Relaxed structures: Im-3m Nb(110) on P42/mnm GeO2(100)

7 cells of Nb(110) on 4 of GeO2(100), with [1-13] along [01-1]; the film is strained by −2.0% and −3.9% in the plane and +4.8% along its normal. The learned potential PET-MAD placed the film on the substrate, for up to three pairs of terminations. DFT then relaxed up to 6 Å on each side of the interface, with the rest of the substrate held and the rest of the film rigid, and the same atoms of each slab alone.

The strained slab of Im-3m Nb(110) alone (Nb35), relaxed in r2SCAN+rVV10:
35
Lattice="2.8753 4.3996 0 -8.6258 4.3996 0 0 0 23.04" pbc="T T F"
Nb 0.147 2.16 6.745
Nb -4.371 2.789 6.745
Nb -1.907 4.046 6.745
Nb -6.425 4.674 6.745
Nb 0.558 5.303 6.745
Nb -3.961 5.931 6.745
Nb -6.014 7.817 6.745
Nb -0.059 0.589 9.097
Nb -2.113 2.475 9.097
Nb 0.352 3.732 9.097
Nb -4.166 4.36 9.097
Nb -1.702 5.617 9.097
Nb -6.22 6.246 9.097
Nb -3.756 7.503 9.097
Nb 0.147 2.161 11.517
Nb -4.372 2.789 11.517
Nb -1.907 4.046 11.517
Nb -6.425 4.675 11.517
Nb 0.557 5.304 11.517
Nb -3.961 5.932 11.517
Nb -6.015 7.818 11.517
Nb -0.06 0.59 13.954
Nb -2.114 2.475 13.954
Nb 0.351 3.732 13.954
Nb -4.168 4.361 13.954
Nb -1.703 5.618 13.954
Nb -6.221 6.246 13.954
Nb -3.757 7.503 13.954
Nb 0.143 2.159 16.273
Nb -4.376 2.788 16.273
Nb -1.911 4.045 16.273
Nb -6.429 4.673 16.273
Nb 0.553 5.302 16.273
Nb -3.965 5.93 16.273
Nb -6.019 7.816 16.273
